Relaxed point defects in ThOs4Sb12 (Im-3)

Each is one defect in a periodic cell, named by the atoms that it adds and removes. Nearby atoms may have rearranged, and its site needn't be the most stable one. Unless it was free, the lattice is the bulk crystal's, which may come from another functional.

One interstitial Th atom (Os16Sb48Th5, charge +1, atomic moments summing to 0.7 μB), relaxed in r2SCAN+rVV10:
69
Lattice="-9.3102 -9.3102 0 -9.3102 0 -9.3102 0 -9.3102 -9.3102" pbc="T T T"
Sb -12.605 -13.975 -17.131
Sb -10.492 -9.294 -16.578
Os -16.344 -16.288 -16.288
Os -11.718 -11.675 -16.272
Sb -7.921 -9.309 -15.456
Sb -14.029 -17.161 -15.435
Sb -14.082 -10.995 -15.439
Sb -17.12 -15.404 -13.97
Th -13.662 -14.17 -13.965
Sb -17.138 -12.512 -13.967
Sb -10.74 -12.471 -13.968
Th -11.936 -9.319 -13.971
Sb -10.742 -6.164 -13.969
Sb -14.081 -10.996 -12.496
Sb -4.719 -10.803 -12.508
Sb -7.912 -9.31 -12.48
Sb -4.718 -7.854 -12.506
Os -11.707 -16.273 -11.675
Os -11.715 -11.674 -11.665
Os -7.032 -6.975 -11.653
Os -11.725 -6.924 -11.665
Os -16.402 -11.596 -11.601
Os -7.034 -11.636 -11.649
Sb -10.486 -9.292 -11.37
Sb -12.606 -13.974 -10.802
Sb -6.194 -13.964 -10.811
Sb -9.368 -12.478 -10.769
Sb -9.365 -6.145 -10.767
Sb -6.195 -4.648 -10.797
Sb -9.395 -3.209 -10.757
Sb -9.401 -15.432 -10.747
Th -18.081 -9.344 -9.782
Sb -15.386 -10.832 -9.283
Sb -12.498 -10.763 -9.287
Sb -6.09 -10.828 -9.346
Sb -3.198 -10.763 -9.34
Sb -15.397 -7.808 -9.283
Sb -12.491 -7.827 -9.288
Sb -6.098 -7.811 -9.343
Sb -3.189 -7.826 -9.341
Th -8.795 -9.347 -8.834
Sb -9.369 -15.46 -7.858
Sb -9.395 -12.525 -7.871
Sb -9.403 -6.118 -7.878
Sb -9.37 -3.166 -7.861
Sb -6.194 -13.959 -7.83
Sb -6.193 -4.654 -7.817
Sb -3.29 -4.636 -7.836
Os -11.702 -11.646 -6.957
Os -7.093 -11.598 -7.024
Os -11.705 -6.963 -6.952
Os -7.1 -7.011 -7.021
Os -2.418 -6.927 -6.961
Os -7.032 -2.321 -6.983
Sb -10.829 -9.304 -6.139
Sb -4.772 -7.639 -6.128
Sb -4.716 -1.491 -6.116
Sb -7.83 -9.304 -6.02
Sb -10.743 -12.455 -4.656
Sb -10.748 -6.16 -4.659
Sb -7.835 -6.077 -4.658
Sb -7.798 -3.196 -4.661
Th -4.303 -4.548 -4.649
Sb -7.828 -9.303 -3.294
Sb -10.825 -9.305 -3.171
Sb -4.769 -7.64 -3.191
Os -2.395 -2.336 -2.358
Os -7.095 -7.01 -2.295
Sb -3.292 -4.636 -1.473

One interstitial Os atom (Os17Sb48Th4, charge +2), relaxed in r2SCAN+rVV10:
69
Lattice="-9.3102 -9.3102 0 -9.3102 0 -9.3102 0 -9.3102 -9.3102" pbc="T T T"
Sb -12.525 -13.948 -17.129
Os -16.291 -16.279 -16.3
Os -11.662 -11.584 -16.211
Sb -10.747 -9.196 -15.683
Sb -7.888 -9.29 -15.461
Sb -14.041 -11.2 -15.328
Sb -17.169 -15.41 -13.98
Th -13.985 -14.317 -13.964
Sb -10.746 -12.526 -13.946
Os -12.659 -9.487 -13.813
Sb -14.037 -11.248 -12.476
Sb -7.788 -9.315 -12.478
Sb -4.655 -7.891 -12.498
Sb -10.6 -9.316 -12.199
Os -11.655 -16.271 -11.684
Os -11.658 -6.998 -11.719
Os -6.981 -6.98 -11.661
Os -16.385 -11.639 -11.582
Os -11.635 -11.627 -11.645
Os -6.974 -11.641 -11.634
Sb -9.335 -15.418 -10.807
Sb -12.544 -13.968 -10.818
Sb -9.303 -12.459 -10.771
Sb -9.32 -6.162 -10.781
Sb -6.152 -4.667 -10.786
Sb -9.37 -3.185 -10.735
Sb -15.472 -10.776 -9.291
Sb -6.116 -10.788 -9.312
Sb -12.492 -10.715 -9.324
Sb -3.162 -10.727 -9.278
Sb -15.427 -7.835 -9.317
Sb -12.455 -7.828 -9.338
Sb -6.108 -7.836 -9.326
Sb -3.139 -7.807 -9.349
Th -9.073 -9.364 -9.042
Sb -9.274 -15.413 -7.906
Sb -12.532 -13.887 -7.87
Sb -9.347 -12.477 -7.858
Sb -9.326 -6.129 -7.856
Sb -6.127 -13.951 -7.838
Sb -6.126 -4.641 -7.824
Sb -9.334 -3.133 -7.832
Os -2.286 -6.846 -7.098
Os -11.657 -11.597 -6.995
Os -7.049 -11.603 -7.005
Os -11.653 -6.96 -6.987
Os -6.997 -7.001 -7.008
Os -7.002 -2.313 -6.964
Sb -13.973 -7.873 -6.167
Sb -10.77 -9.288 -6.141
Sb -7.805 -9.292 -6.071
Sb -4.565 -7.617 -6.107
Sb -4.669 -1.477 -6.13
Sb -10.773 -6.121 -4.677
Sb -7.82 -6.102 -4.675
Sb -1.492 -6.082 -4.717
Th -4.668 -4.564 -4.749
Sb -1.502 -3.171 -4.658
Sb -7.875 -12.492 -4.646
Sb -7.816 -3.184 -4.647
Sb -4.709 -7.591 -3.259
Sb -10.772 -9.303 -3.162
Sb -7.84 -9.319 -3.166
Sb -4.655 -1.513 -3.192
Os -7.019 -6.99 -2.326
Os -2.351 -2.32 -2.313
Sb -6.121 -4.657 -1.499
Sb -3.218 -4.65 -1.502
Th -9.164 -9.241 -0.14

One interstitial Os atom (Os17Sb48Th4, charge -2), loosely relaxed in r2SCAN+rVV10:
69
Lattice="-9.3102 -9.3102 0 -9.3102 0 -9.3102 0 -9.3102 -9.3102" pbc="T T T"
Os -9.319 -8.274 -16.75
Os -11.719 -11.732 -16.255
Os -16.213 -16.224 -16.235
Sb -13.93 -17.109 -15.398
Sb -14.017 -10.84 -15.404
Sb -11.047 -9.383 -15.353
Sb -7.579 -9.394 -15.363
Th -13.971 -13.951 -14.06
Sb -10.811 -15.453 -13.962
Sb -17.128 -12.507 -13.977
Sb -10.804 -12.547 -13.95
Sb -17.132 -15.42 -13.947
Sb -13.96 -17.136 -12.479
Sb -13.981 -10.808 -12.496
Sb -10.76 -9.319 -12.461
Sb -7.861 -9.322 -12.474
Os -11.626 -16.307 -11.626
Os -16.302 -11.66 -11.642
Os -11.658 -11.637 -11.647
Os -6.975 -11.63 -11.641
Os -11.626 -7.002 -11.621
Os -6.992 -7.002 -11.622
Sb -9.311 -15.401 -10.773
Sb -15.405 -13.981 -10.846
Sb -12.52 -13.977 -10.846
Sb -9.313 -12.425 -10.788
Sb -9.312 -6.143 -10.779
Sb -9.311 -3.251 -10.796
Th -9.303 -0.287 -9.519
Th -9.266 -9.106 -9.371
Sb -15.455 -10.804 -9.289
Sb -12.48 -10.752 -9.32
Sb -6.148 -10.767 -9.32
Sb -3.175 -10.786 -9.29
Sb -15.52 -7.866 -9.269
Sb -12.512 -7.858 -9.307
Sb -6.084 -7.869 -9.309
Sb -3.059 -7.856 -9.265
Sb -9.31 -15.156 -7.948
Sb -12.498 -13.942 -7.86
Sb -9.315 -12.25 -7.926
Sb -12.53 -4.701 -7.865
Sb -6.097 -4.699 -7.879
Sb -6.117 -13.94 -7.846
Sb -9.313 -6.116 -7.836
Sb -9.311 -3.151 -7.8
Os -11.64 -11.623 -6.987
Os -6.991 -11.618 -6.988
Os -11.621 -6.997 -6.991
Os -6.998 -6.995 -6.991
Os -2.415 -6.898 -6.919
Os -6.9 -2.431 -6.942
Sb -10.754 -9.304 -6.158
Sb -7.871 -9.307 -6.147
Sb -4.685 -7.826 -6.094
Sb -4.612 -1.505 -6.095
Th -4.638 -4.661 -4.819
Sb -7.823 -6.134 -4.652
Sb -1.488 -3.207 -4.666
Sb -1.498 -6.117 -4.633
Sb -7.797 -3.23 -4.635
Sb -10.771 -9.323 -3.202
Sb -7.853 -9.328 -3.193
Sb -4.658 -7.813 -3.172
Sb -4.65 -1.505 -3.186
Os -6.996 -6.999 -2.315
Os -2.323 -2.345 -2.328
Sb -6.103 -4.657 -1.542
Sb -3.231 -4.674 -1.538

One interstitial Os atom (Os17Sb48Th4, charge +1, atomic moments summing to 0.9 μB), loosely relaxed in r2SCAN+rVV10:
69
Lattice="-9.3102 -9.3102 0 -9.3102 0 -9.3102 0 -9.3102 -9.3102" pbc="T T T"
Sb -12.556 -13.95 -17.145
Os -16.309 -16.276 -16.292
Os -11.674 -11.62 -16.257
Sb -10.739 -9.232 -15.688
Sb -7.889 -9.283 -15.46
Sb -14.083 -11.32 -15.405
Sb -17.105 -15.361 -13.966
Th -13.599 -14.384 -13.968
Sb -10.712 -12.488 -13.969
Os -12.754 -9.611 -13.986
Sb -10.743 -6.087 -13.959
Sb -14.085 -11.305 -12.54
Sb -7.9 -9.281 -12.48
Sb -4.681 -7.89 -12.474
Sb -10.761 -9.214 -12.254
Os -11.665 -16.242 -11.679
Os -11.681 -11.614 -11.686
Os -16.415 -11.592 -11.573
Os -7.025 -11.597 -11.633
Os -6.998 -6.967 -11.64
Os -11.632 -6.833 -11.597
Sb -9.324 -15.452 -10.779
Sb -12.559 -13.948 -10.787
Sb -6.141 -13.938 -10.82
Sb -9.347 -12.47 -10.8
Sb -6.164 -4.641 -10.786
Sb -9.385 -3.19 -10.75
Sb -9.302 -6.133 -10.732
Th -18.393 -9.441 -9.514
Sb -15.435 -10.767 -9.3
Sb -6.133 -10.766 -9.325
Sb -12.482 -10.692 -9.343
Sb -3.176 -10.692 -9.281
Sb -15.428 -7.821 -9.307
Sb -12.448 -7.78 -9.297
Sb -6.123 -7.823 -9.313
Sb -3.142 -7.784 -9.318
Th -9.109 -9.45 -9.154
Sb -9.311 -15.452 -7.879
Sb -9.387 -12.508 -7.879
Sb -6.163 -13.954 -7.843
Sb -12.556 -13.893 -7.841
Sb -9.327 -6.141 -7.837
Sb -6.136 -4.63 -7.806
Sb -9.341 -3.158 -7.833
Os -7.108 -11.601 -7.053
Os -11.676 -11.59 -7.005
Os -6.997 -6.984 -6.988
Os -2.332 -6.856 -7.002
Os -7.017 -2.29 -6.993
Os -11.668 -6.93 -6.936
Sb -10.782 -9.277 -6.153
Sb -7.836 -9.29 -6.125
Sb -13.992 -7.89 -6.148
Sb -4.623 -7.668 -6.085
Sb -4.685 -1.505 -6.113
Sb -7.878 -12.472 -4.657
Sb -10.799 -12.441 -4.655
Sb -10.646 -6.145 -4.654
Sb -7.732 -6.073 -4.654
Sb -7.766 -3.174 -4.658
Th -4.402 -4.691 -4.641
Sb -10.778 -9.276 -3.169
Sb -7.826 -9.286 -3.21
Sb -4.6 -7.67 -3.225
Sb -4.69 -1.503 -3.194
Os -6.996 -6.988 -2.321
Os -2.368 -2.273 -2.309
Sb -3.25 -4.57 -1.46

One interstitial Os atom (Os17Sb48Th4, charge -1, atomic moments summing to 0.8 μB), relaxed in r2SCAN+rVV10:
69
Lattice="-9.3102 -9.3102 0 -9.3102 0 -9.3102 0 -9.3102 -9.3102" pbc="T T T"
Os -9.28 -8.244 -16.805
Os -11.712 -11.729 -16.254
Os -16.239 -16.216 -16.244
Sb -13.94 -17.104 -15.403
Sb -14.007 -10.819 -15.405
Sb -11.004 -9.387 -15.387
Sb -7.593 -9.397 -15.36
Sb -10.814 -15.463 -13.962
Th -13.972 -13.923 -14.049
Sb -10.803 -12.559 -13.951
Sb -17.128 -12.506 -13.975
Sb -17.132 -15.419 -13.939
Sb -13.962 -17.135 -12.481
Sb -13.979 -10.808 -12.491
Sb -10.763 -9.33 -12.474
Sb -7.854 -9.329 -12.466
Os -11.626 -16.314 -11.625
Os -16.302 -11.663 -11.642
Os -11.656 -11.651 -11.647
Os -6.972 -11.646 -11.639
Os -11.624 -7.012 -11.617
Os -6.993 -7.008 -11.618
Sb -9.315 -15.415 -10.762
Sb -15.406 -13.984 -10.84
Sb -12.519 -13.987 -10.838
Sb -9.311 -12.425 -10.791
Sb -9.311 -6.145 -10.778
Sb -9.31 -3.258 -10.801
Th -9.32 -0.294 -9.579
Th -9.287 -9.067 -9.366
Sb -15.458 -10.808 -9.288
Sb -12.483 -10.758 -9.32
Sb -6.151 -10.77 -9.318
Sb -3.18 -10.794 -9.292
Sb -15.542 -7.876 -9.267
Sb -12.522 -7.866 -9.305
Sb -6.086 -7.874 -9.305
Sb -3.07 -7.865 -9.271
Sb -9.319 -15.083 -7.916
Sb -9.312 -12.217 -7.917
Sb -12.516 -4.704 -7.859
Sb -6.098 -4.698 -7.869
Sb -12.51 -13.948 -7.847
Sb -6.101 -13.934 -7.843
Sb -9.311 -6.113 -7.829
Sb -9.311 -3.15 -7.806
Os -11.644 -11.628 -6.983
Os -6.983 -11.621 -6.984
Os -11.623 -7.001 -6.994
Os -6.993 -6.994 -6.989
Os -2.371 -6.92 -6.933
Os -6.907 -2.423 -6.936
Sb -10.756 -9.307 -6.161
Sb -7.866 -9.306 -6.152
Sb -4.674 -7.808 -6.094
Sb -4.614 -1.501 -6.092
Th -4.654 -4.634 -4.793
Sb -1.489 -3.213 -4.666
Sb -7.827 -6.139 -4.649
Sb -1.501 -6.126 -4.628
Sb -7.802 -3.235 -4.633
Sb -10.779 -9.33 -3.218
Sb -7.849 -9.332 -3.208
Sb -4.66 -7.814 -3.168
Sb -4.648 -1.505 -3.181
Os -7.002 -7.002 -2.313
Os -2.321 -2.354 -2.329
Sb -6.105 -4.668 -1.531
Sb -3.223 -4.683 -1.527

One interstitial Sb atom (Os16Sb49Th4, charge +1), loosely relaxed in r2SCAN+rVV10:
69
Lattice="-9.3102 -9.3102 0 -9.3102 0 -9.3102 0 -9.3102 -9.3102" pbc="T T T"
Sb -15.432 -14.013 -17.114
Os -16.403 -16.369 -16.333
Os -11.677 -11.735 -16.27
Sb -10.797 -9.434 -15.514
Sb -7.837 -9.447 -15.53
Sb -13.983 -17.115 -15.411
Sb -9.294 -7.025 -14.539
Th -13.509 -13.45 -13.976
Sb -17.12 -12.527 -13.965
Sb -10.662 -12.499 -13.965
Sb -7.903 -12.494 -13.963
Sb -16.106 -15.16 -13.901
Sb -13.948 -17.152 -12.487
Sb -13.994 -10.736 -12.452
Sb -4.636 -10.739 -12.463
Sb -7.841 -9.356 -12.504
Sb -10.773 -9.344 -12.481
Os -11.66 -11.69 -11.678
Os -6.963 -11.692 -11.677
Os -11.618 -16.342 -11.635
Os -16.306 -11.673 -11.632
Os -11.645 -7.082 -11.541
Os -6.989 -7.088 -11.543
Sb -9.315 -15.415 -10.894
Sb -9.315 -6.123 -10.892
Sb -12.516 -14.02 -10.778
Sb -9.309 -12.438 -10.773
Sb -12.531 -4.712 -10.785
Sb -6.102 -4.705 -10.806
Sb -9.314 -3.171 -10.773
Th -9.233 -9.043 -9.451
Th -9.291 -18.467 -9.442
Sb -15.458 -10.858 -9.306
Sb -6.155 -10.85 -9.321
Sb -12.477 -10.832 -9.316
Sb -3.173 -10.842 -9.308
Sb -15.47 -7.928 -9.317
Sb -12.487 -7.934 -9.269
Sb -6.097 -7.936 -9.278
Sb -3.13 -7.91 -9.317
Sb -9.321 -15.351 -8.034
Sb -9.319 -12.413 -7.871
Sb -9.32 -6.165 -7.872
Sb -12.539 -4.731 -7.85
Sb -6.091 -4.732 -7.867
Sb -9.308 -3.203 -7.873
Sb -3.199 -4.713 -7.813
Os -11.655 -11.695 -6.971
Os -6.994 -11.675 -6.985
Os -2.233 -7.058 -7.01
Os -11.648 -7.029 -6.983
Os -6.988 -7.031 -6.993
Os -6.94 -2.436 -6.959
Sb -13.946 -10.718 -6.159
Sb -4.69 -10.737 -6.164
Sb -10.766 -9.355 -6.18
Sb -7.881 -9.352 -6.178
Sb -4.655 -7.813 -6.1
Sb -10.813 -6.18 -4.67
Sb -7.83 -6.163 -4.673
Th -5.043 -4.164 -4.701
Sb -1.48 -3.25 -4.653
Sb -2.472 -5.895 -4.58
Sb -10.768 -9.362 -3.191
Sb -7.868 -9.362 -3.192
Sb -4.686 -7.834 -3.173
Os -7.016 -7.037 -2.326
Os -2.331 -2.377 -2.327
Sb -6.111 -4.708 -1.471

One interstitial Sb atom (Os16Sb49Th4, charge +3), loosely relaxed in r2SCAN+rVV10:
69
Lattice="-9.3102 -9.3102 0 -9.3102 0 -9.3102 0 -9.3102 -9.3102" pbc="T T T"
Sb -15.392 -13.976 -17.177
Os -16.201 -16.313 -16.344
Os -11.689 -11.75 -16.301
Sb -10.7 -9.476 -15.623
Sb -7.785 -9.317 -15.516
Th -13.835 -13.755 -14.078
Sb -16.73 -15.369 -13.975
Sb -10.888 -12.593 -13.978
Sb -17.11 -12.504 -13.981
Sb -8.132 -12.359 -13.981
Sb -9.983 -7.152 -13.987
Sb -13.89 -17.118 -12.513
Sb -13.974 -10.823 -12.501
Sb -4.592 -10.713 -12.475
Sb -7.78 -9.323 -12.455
Sb -13.964 -7.878 -12.528
Sb -10.698 -9.476 -12.346
Os -11.682 -11.745 -11.659
Os -6.951 -11.69 -11.721
Os -11.539 -7.037 -11.724
Os -11.572 -16.346 -11.618
Os -16.29 -11.661 -11.641
Os -6.9 -7.013 -11.609
Sb -9.271 -15.441 -10.788
Sb -12.496 -14.051 -10.782
Sb -15.386 -13.976 -10.81
Sb -9.298 -12.483 -10.775
Sb -9.245 -6.14 -10.782
Sb -9.283 -3.179 -10.774
Sb -12.376 -7.901 -9.365
Sb -15.429 -10.828 -9.305
Sb -12.461 -10.818 -9.34
Sb -6.119 -10.829 -9.349
Sb -3.153 -10.82 -9.318
Sb -15.362 -7.889 -9.344
Sb -6.044 -7.884 -9.304
Sb -3.061 -7.899 -9.284
Th -9.125 -9.207 -9.19
Sb -9.242 -15.45 -7.868
Sb -9.281 -12.485 -7.88
Sb -9.274 -6.131 -7.854
Sb -12.483 -4.74 -7.903
Sb -6.07 -4.695 -7.869
Sb -9.3 -3.175 -7.874
Sb -3.17 -4.686 -7.836
Os -6.968 -11.666 -7.009
Os -11.594 -11.648 -7.02
Os -11.579 -7.026 -7.029
Os -6.97 -7.019 -7.007
Os -2.23 -7.034 -6.928
Os -6.953 -2.375 -6.932
Sb -4.662 -10.792 -6.154
Sb -13.901 -10.71 -6.178
Sb -10.716 -9.334 -6.179
Sb -7.814 -9.343 -6.146
Sb -4.655 -7.858 -6.125
Sb -13.889 -7.81 -6.135
Sb -10.789 -12.466 -4.672
Sb -10.81 -6.197 -4.668
Sb -7.858 -6.148 -4.671
Sb -2.86 -5.659 -4.671
Th -5.39 -4.061 -4.686
Sb -10.713 -9.333 -3.185
Sb -7.807 -9.341 -3.207
Os -6.968 -7.022 -2.336
Os -2.278 -2.334 -2.324
Sb -6.07 -4.697 -1.493
Sb -3.172 -4.686 -1.527
Th -9.151 -9.239 -0.195

One interstitial Sb atom (Os16Sb49Th4, charge -1), loosely relaxed in r2SCAN+rVV10:
69
Lattice="-9.3102 -9.3102 0 -9.3102 0 -9.3102 0 -9.3102 -9.3102" pbc="T T T"
Sb -12.588 -13.939 -17.062
Sb -10.247 -9.299 -16.618
Os -16.284 -16.27 -16.249
Os -11.661 -11.586 -16.242
Sb -13.989 -17.143 -15.396
Sb -7.797 -9.313 -15.404
Sb -14.154 -11.564 -15.202
Sb -12.239 -9.322 -14.743
Sb -17.123 -12.52 -13.971
Sb -17.148 -15.402 -13.945
Sb -10.787 -12.472 -13.928
Sb -10.804 -6.152 -13.922
Th -13.748 -14.335 -13.692
Sb -14.01 -10.824 -12.442
Sb -4.701 -10.744 -12.411
Sb -7.911 -9.313 -12.449
Sb -4.703 -7.902 -12.418
Sb -10.71 -9.309 -12.208
Os -11.687 -16.298 -11.622
Os -11.689 -11.706 -11.596
Os -16.383 -11.58 -11.609
Os -7.015 -11.644 -11.627
Os -7.012 -6.973 -11.625
Os -11.686 -6.924 -11.591
Sb -9.346 -12.485 -10.758
Sb -9.346 -6.138 -10.757
Sb -6.168 -4.629 -10.785
Sb -9.376 -15.43 -10.731
Sb -12.552 -13.988 -10.696
Sb -9.368 -3.199 -10.741
Sb -15.399 -10.809 -9.263
Sb -12.462 -10.765 -9.274
Sb -6.132 -10.802 -9.3
Sb -3.2 -10.747 -9.285
Sb -3.182 -7.863 -9.28
Sb -15.393 -7.832 -9.256
Sb -12.442 -7.846 -9.27
Sb -6.126 -7.834 -9.295
Th -9.045 -9.319 -9.219
Sb -9.415 -12.532 -7.865
Sb -9.426 -6.09 -7.871
Sb -9.336 -15.473 -7.829
Sb -6.17 -13.956 -7.822
Sb -6.18 -4.659 -7.822
Sb -9.329 -3.138 -7.836
Sb -3.273 -4.677 -7.746
Os -7.154 -11.618 -7.067
Os -7.162 -6.991 -7.071
Os -11.702 -11.658 -6.928
Os -11.705 -6.95 -6.927
Os -2.359 -7.032 -6.916
Os -6.963 -2.346 -6.933
Sb -10.788 -9.303 -6.181
Sb -7.834 -9.309 -6.242
Sb -4.676 -1.457 -6.082
Sb -4.851 -7.06 -5.882
Sb -7.84 -6.103 -4.661
Sb -10.742 -12.499 -4.624
Sb -10.749 -6.132 -4.624
Sb -7.817 -3.209 -4.634
Th -4.423 -4.274 -4.454
Sb -7.755 -9.317 -3.458
Sb -10.807 -9.31 -3.22
Sb -4.705 -7.786 -3.131
Os -7.083 -7.053 -2.286
Os -2.378 -2.324 -2.313
Sb -6.167 -4.685 -1.482
Sb -3.25 -4.642 -1.403
Th -8.805 -9.312 -0.704

One interstitial Sb atom (Os16Sb49Th4, charge +2, atomic moments summing to 0.7 μB), loosely relaxed in r2SCAN+rVV10:
69
Lattice="-9.3102 -9.3102 0 -9.3102 0 -9.3102 0 -9.3102 -9.3102" pbc="T T T"
Sb -15.388 -13.983 -17.174
Os -16.216 -16.325 -16.363
Os -11.689 -11.756 -16.302
Sb -10.716 -9.481 -15.627
Sb -7.791 -9.326 -15.507
Sb -16.679 -15.297 -13.979
Th -13.827 -13.707 -14.048
Sb -10.871 -12.594 -13.98
Sb -17.124 -12.489 -13.982
Sb -8.109 -12.359 -13.982
Sb -9.896 -7.196 -13.983
Sb -13.903 -17.113 -12.516
Sb -13.974 -10.807 -12.496
Sb -4.601 -10.714 -12.479
Sb -7.787 -9.328 -12.469
Sb -10.715 -9.481 -12.347
Os -11.684 -11.752 -11.662
Os -6.954 -11.693 -11.715
Os -11.538 -7.043 -11.715
Os -11.58 -16.345 -11.62
Os -16.29 -11.663 -11.642
Os -6.915 -7.022 -11.596
Sb -9.276 -15.446 -10.787
Sb -12.504 -14.052 -10.772
Sb -15.385 -13.983 -10.808
Sb -9.301 -12.488 -10.774
Sb -9.248 -6.135 -10.79
Sb -9.29 -3.171 -10.778
Sb -12.379 -7.904 -9.365
Sb -15.434 -10.831 -9.307
Sb -12.462 -10.821 -9.341
Sb -6.123 -10.833 -9.349
Sb -3.153 -10.822 -9.317
Sb -15.364 -7.893 -9.349
Sb -6.049 -7.892 -9.302
Sb -3.065 -7.902 -9.286
Th -9.135 -9.193 -9.22
Sb -9.245 -15.449 -7.861
Sb -9.29 -12.481 -7.878
Sb -9.278 -6.137 -7.858
Sb -12.496 -4.743 -7.903
Sb -6.07 -4.698 -7.867
Sb -9.302 -3.181 -7.879
Sb -3.169 -4.69 -7.822
Os -6.972 -11.667 -7.01
Os -11.604 -11.64 -7.02
Os -11.584 -7.03 -7.031
Os -6.969 -7.021 -7.004
Os -2.227 -7.042 -6.936
Os -6.954 -2.382 -6.941
Sb -4.663 -10.786 -6.16
Sb -13.91 -10.71 -6.174
Sb -10.722 -9.335 -6.178
Sb -7.822 -9.344 -6.151
Sb -4.648 -7.85 -6.123
Sb -13.901 -7.803 -6.134
Sb -10.79 -12.476 -4.673
Sb -10.819 -6.196 -4.67
Sb -7.86 -6.145 -4.672
Sb -2.787 -5.663 -4.672
Th -5.357 -4.082 -4.685
Sb -10.72 -9.333 -3.181
Sb -7.815 -9.343 -3.204
Sb -4.649 -7.865 -3.221
Os -6.969 -7.023 -2.339
Os -2.289 -2.328 -2.325
Sb -6.072 -4.699 -1.492
Sb -3.173 -4.689 -1.534
Th -9.148 -9.216 -0.166

Th in place of one Os atom (Os15Sb48Th5, charge +2), loosely relaxed in r2SCAN+rVV10:
68
Lattice="-9.3102 -9.3102 0 -9.3102 0 -9.3102 0 -9.3102 -9.3102" pbc="T T T"
Sb -12.539 -13.973 -17.121
Sb -15.439 -13.938 -17.1
Th -16.81 -16.77 -16.778
Os -11.643 -11.647 -16.303
Sb -13.954 -17.1 -15.469
Sb -10.756 -9.301 -15.507
Sb -13.964 -10.802 -15.407
Sb -7.993 -9.649 -14.954
Sb -10.794 -15.42 -13.969
Sb -17.118 -12.51 -13.967
Sb -10.777 -12.505 -13.972
Th -13.887 -13.933 -13.893
Sb -7.812 -6.127 -13.94
Sb -13.976 -17.131 -12.528
Sb -13.98 -10.797 -12.497
Sb -4.658 -10.798 -12.474
Sb -10.791 -9.306 -12.481
Sb -7.878 -9.345 -12.21
Os -11.646 -16.3 -11.658
Os -11.654 -11.647 -11.652
Os -11.591 -6.943 -11.704
Os -6.955 -11.697 -11.582
Os -16.312 -11.637 -11.636
Os -6.964 -6.979 -11.612
Sb -9.304 -15.477 -10.798
Sb -15.407 -13.956 -10.798
Sb -12.511 -13.975 -10.79
Sb -9.321 -12.463 -10.799
Sb -9.284 -6.164 -10.79
Sb -9.289 -3.291 -10.818
Sb -14.946 -7.997 -9.629
Sb -12.196 -7.858 -9.352
Sb -15.515 -10.779 -9.29
Sb -12.482 -10.787 -9.314
Sb -6.171 -10.795 -9.282
Sb -3.291 -10.808 -9.285
Sb -6.093 -7.85 -9.301
Sb -3.146 -7.833 -9.32
Th -9.202 -9.237 -9.232
Sb -9.656 -14.931 -8.026
Sb -9.356 -12.204 -7.861
Sb -9.299 -6.113 -7.853
Sb -6.151 -4.659 -7.812
Sb -3.292 -4.601 -7.793
Sb -9.312 -3.167 -7.837
Os -6.99 -11.604 -6.965
Os -11.613 -6.964 -6.985
Os -6.991 -6.994 -6.993
Os -2.329 -6.947 -7.001
Os -11.712 -11.586 -6.943
Os -6.992 -2.355 -6.932
Sb -10.787 -9.281 -6.172
Sb -4.652 -7.818 -6.17
Sb -7.859 -9.297 -6.099
Sb -4.693 -1.468 -6.079
Sb -7.815 -6.168 -4.658
Sb -1.466 -6.104 -4.694
Sb -1.49 -3.181 -4.654
Th -4.612 -4.659 -4.613
Sb -7.779 -3.288 -4.589
Sb -10.811 -9.284 -3.294
Sb -4.597 -7.806 -3.281
Sb -7.851 -9.31 -3.154
Os -6.941 -6.99 -2.336
Os -2.286 -2.282 -2.283
Sb -6.083 -4.679 -1.463
Sb -3.185 -4.656 -1.489
Th -0.383 -0.396 -0.401

Th in place of one Os atom (Os15Sb48Th5, charge +4), loosely relaxed in r2SCAN+rVV10:
68
Lattice="-9.3102 -9.3102 0 -9.3102 0 -9.3102 0 -9.3102 -9.3102" pbc="T T T"
Sb -12.537 -13.98 -17.12
Th -16.985 -16.749 -16.672
Os -11.631 -11.653 -16.305
Sb -13.988 -17.096 -15.486
Sb -10.739 -9.318 -15.548
Sb -13.953 -10.795 -15.413
Sb -7.939 -9.727 -14.9
Sb -17.11 -12.493 -13.967
Sb -10.783 -12.517 -13.978
Sb -7.813 -6.105 -13.871
Th -13.849 -13.913 -13.847
Sb -13.976 -17.126 -12.543
Sb -13.97 -10.787 -12.502
Sb -4.64 -10.78 -12.475
Sb -10.747 -9.327 -12.439
Sb -7.842 -9.355 -12.156
Os -11.65 -16.298 -11.681
Os -11.644 -11.657 -11.659
Os -11.578 -6.974 -11.694
Os -6.92 -11.719 -11.598
Os -16.304 -11.643 -11.637
Os -6.952 -6.988 -11.582
Sb -9.301 -15.467 -10.914
Sb -15.396 -13.957 -10.785
Sb -12.501 -13.98 -10.776
Sb -9.301 -12.448 -10.811
Sb -9.282 -6.173 -10.779
Sb -12.48 -4.667 -10.792
Sb -9.279 -3.309 -10.835
Sb -15.087 -7.959 -9.561
Sb -12.304 -7.855 -9.359
Sb -15.507 -10.787 -9.293
Sb -12.479 -10.78 -9.322
Sb -6.171 -10.797 -9.289
Sb -3.294 -10.822 -9.292
Sb -6.066 -7.869 -9.291
Sb -3.132 -7.855 -9.339
Th -9.258 -9.129 -9.156
Sb -9.765 -14.871 -8.209
Sb -9.327 -12.171 -7.864
Sb -9.303 -3.176 -7.856
Sb -6.163 -13.943 -7.781
Sb -9.305 -6.104 -7.841
Sb -6.154 -4.67 -7.81
Sb -3.29 -4.603 -7.765
Os -11.687 -11.587 -6.956
Os -6.976 -11.606 -6.964
Os -11.627 -6.973 -7.007
Os -6.984 -7.001 -7.003
Os -2.239 -6.99 -7.024
Os -6.98 -2.362 -6.935
Sb -10.797 -9.281 -6.171
Sb -4.617 -7.797 -6.182
Sb -7.847 -9.299 -6.099
Sb -4.667 -1.456 -6.09
Sb -10.787 -12.492 -4.663
Sb -7.812 -6.19 -4.687
Sb -10.8 -6.125 -4.686
Sb -1.455 -6.093 -4.686
Sb -7.793 -3.308 -4.586
Th -4.66 -4.573 -4.517
Sb -10.812 -9.289 -3.306
Sb -4.589 -7.796 -3.282
Sb -7.841 -9.315 -3.165
Os -6.931 -6.985 -2.366
Os -2.275 -2.295 -2.29
Sb -6.078 -4.692 -1.438
Th -0.388 -0.423 -0.43
